Relaxed structures from a DFT study of Li on Zn's site next to a vacancy of O in InGaZnO4 (P2/m)

They can include metastable forms and reference structures, such as a clean host or a free molecule. Learned potentials proposed many of the starting structures, and made any amorphous part.

A periodic cell (Ga24In24LiO95Zn23, charge -1), relaxed in r2SCAN:
167
Lattice="-9.5138 3.2959 -8.5977 -2.0024 -9.8877 8.5977 -7.7605 6.5918 8.5977" pbc="T T T"
O -11.465 4.945 -5.423
O -8.59 3.341 -5.281
In -10.522 0.006 -4.292
In -7.635 1.665 -4.293
In -10.507 3.305 -4.296
O -6.659 0.007 -3.284
O -12.416 3.293 -3.287
O -9.57 -1.645 -3.175
O -9.567 1.655 -3.172
Zn -12.461 0.003 -1.301
Zn -6.698 0.018 -1.301
Zn -12.459 3.291 -1.306
Zn -6.705 3.339 -1.292
Zn -12.453 6.585 -1.302
Ga -9.572 -1.644 -1.229
Ga -9.572 1.653 -1.227
Ga -3.807 1.654 -1.23
Ga -9.546 4.95 -1.217
Ga -15.332 8.241 -1.239
O -10.485 -3.295 -1.042
O -10.484 0.005 -1.043
O -4.714 -0.001 -1.033
O -10.483 3.299 -1.02
O -7.719 -1.639 -0.938
O -13.481 1.647 -0.907
O -7.725 1.666 -0.926
O -13.481 4.939 -0.92
O -9.557 -4.941 0.904
O -9.554 -1.651 0.903
O -3.803 -1.661 0.934
O -9.559 1.635 0.935
O -3.789 1.643 0.927
O -9.566 4.939 0.948
O -15.313 4.954 0.938
O -15.32 8.251 0.932
O -12.55 -3.297 1.028
O -6.798 -3.297 0.997
O -12.538 -0.001 1.046
O -6.784 0.013 1.002
O -1.028 -0.002 1.042
O -12.554 3.296 1.042
O -6.789 3.294 1.042
O -12.559 6.589 1.034
Ga -7.705 -4.951 1.215
Ga -13.462 -1.647 1.23
Ga -7.701 -1.64 1.215
Ga -1.951 -1.647 1.235
Ga -13.462 1.645 1.235
Ga -7.706 1.653 1.225
Ga -13.467 4.942 1.238
Zn -10.568 -6.578 1.337
Zn -10.571 -3.296 1.308
Zn -10.565 -0.015 1.346
Zn -4.813 -0.001 1.304
Zn -10.576 3.289 1.308
Zn -16.334 6.599 1.313
Zn -4.839 -3.294 1.361
O -7.695 -4.977 3.142
O -7.691 -1.611 3.141
O -13.464 -1.651 3.175
O -1.957 -1.643 3.177
O -13.456 1.64 3.181
O -7.708 1.648 3.17
O -13.467 4.941 3.182
O -7.713 4.935 3.166
O -13.468 8.235 3.172
O -10.624 -3.297 3.285
O -4.934 -3.29 3.334
O -10.584 -0.052 3.323
O -4.851 0.008 3.284
O -16.371 3.301 3.293
O -10.616 3.277 3.293
O -4.853 3.294 3.288
O -16.375 6.604 3.296
O -10.622 6.589 3.29
In -6.755 -6.593 4.292
In -3.906 -4.932 4.302
In -12.515 -3.297 4.305
In -3.901 -1.652 4.303
In -15.394 -1.647 4.298
In -12.5 -0.015 4.306
In -6.753 0.004 4.294
In -15.393 1.646 4.303
In -9.633 1.629 4.305
In -3.878 1.647 4.303
In -12.515 3.289 4.309
In -6.761 3.298 4.29
In -15.398 4.949 4.306
In -9.635 4.937 4.286
In -12.517 6.591 4.306
In -9.592 -4.888 4.362
In -6.874 -3.293 4.411
In -9.584 -1.71 4.374
O -8.646 -6.592 5.324
O -2.912 -6.583 5.307
O -14.42 -3.296 5.313
O -2.912 -3.291 5.313
O -14.41 -0.005 5.313
O -8.642 0.004 5.329
O -14.42 3.296 5.314
O -8.662 3.292 5.312
O -5.806 -8.24 5.426
O -5.814 -4.961 5.44
O -11.568 -4.937 5.438
O -11.563 -1.663 5.441
O -5.809 -1.622 5.442
O -17.331 1.647 5.418
O -11.562 1.639 5.43
O -5.809 1.653 5.428
O -11.562 4.941 5.425
Zn -2.951 -6.585 7.287
Zn -14.452 -0.013 7.296
Zn -8.708 -0.032 7.31
Zn -14.459 3.295 7.301
Zn -8.705 3.29 7.292
Zn -8.7 6.59 7.281
Ga -5.83 -4.922 7.38
Ga -11.544 -1.658 7.384
Ga -5.829 -1.665 7.382
Ga -17.333 1.646 7.361
Ga -11.569 1.646 7.375
Ga -5.815 1.644 7.37
Ga -11.57 4.938 7.369
O -6.743 -3.293 7.547
O -6.722 -6.591 7.588
O -12.487 -3.297 7.586
Li -8.7 -3.292 7.635
O -18.246 -0.003 7.56
O -12.474 -0.003 7.576
O -6.724 0.002 7.595
O -12.48 3.294 7.552
O -6.727 3.296 7.573
O -3.958 -8.243 7.673
O -9.721 -4.922 7.691
O -3.968 -4.939 7.685
O -15.489 -1.659 7.668
O -9.716 -1.661 7.696
O -15.482 1.639 7.659
O -9.722 1.644 7.686
O -9.721 4.945 7.681
O -5.798 -4.941 9.537
O -11.567 -1.65 9.542
O -5.797 -1.648 9.543
O -11.568 1.665 9.535
O -14.551 -0.014 9.601
O -8.796 3.3 9.634
O -8.792 -3.294 9.679
O -8.796 0.012 9.651
Ga -3.945 -8.241 9.83
Ga -9.709 -4.938 9.795
Ga -15.472 -1.651 9.827
Ga -9.708 -1.649 9.797
Ga -9.715 1.653 9.831
Zn -6.816 -6.594 9.9
Zn -12.582 -3.297 9.903
Zn -6.826 -3.295 9.89
Zn -12.577 0.002 9.899
Zn -6.819 0.004 9.905
O -9.716 -1.637 11.765
O -9.726 1.663 11.775
O -6.849 -3.295 11.887
O -12.617 0 11.881
In -8.764 -3.294 12.866
In -11.638 -1.646 12.887
In -8.77 0.004 12.889
O -10.663 -3.299 13.897
O -7.816 -4.943 14.015
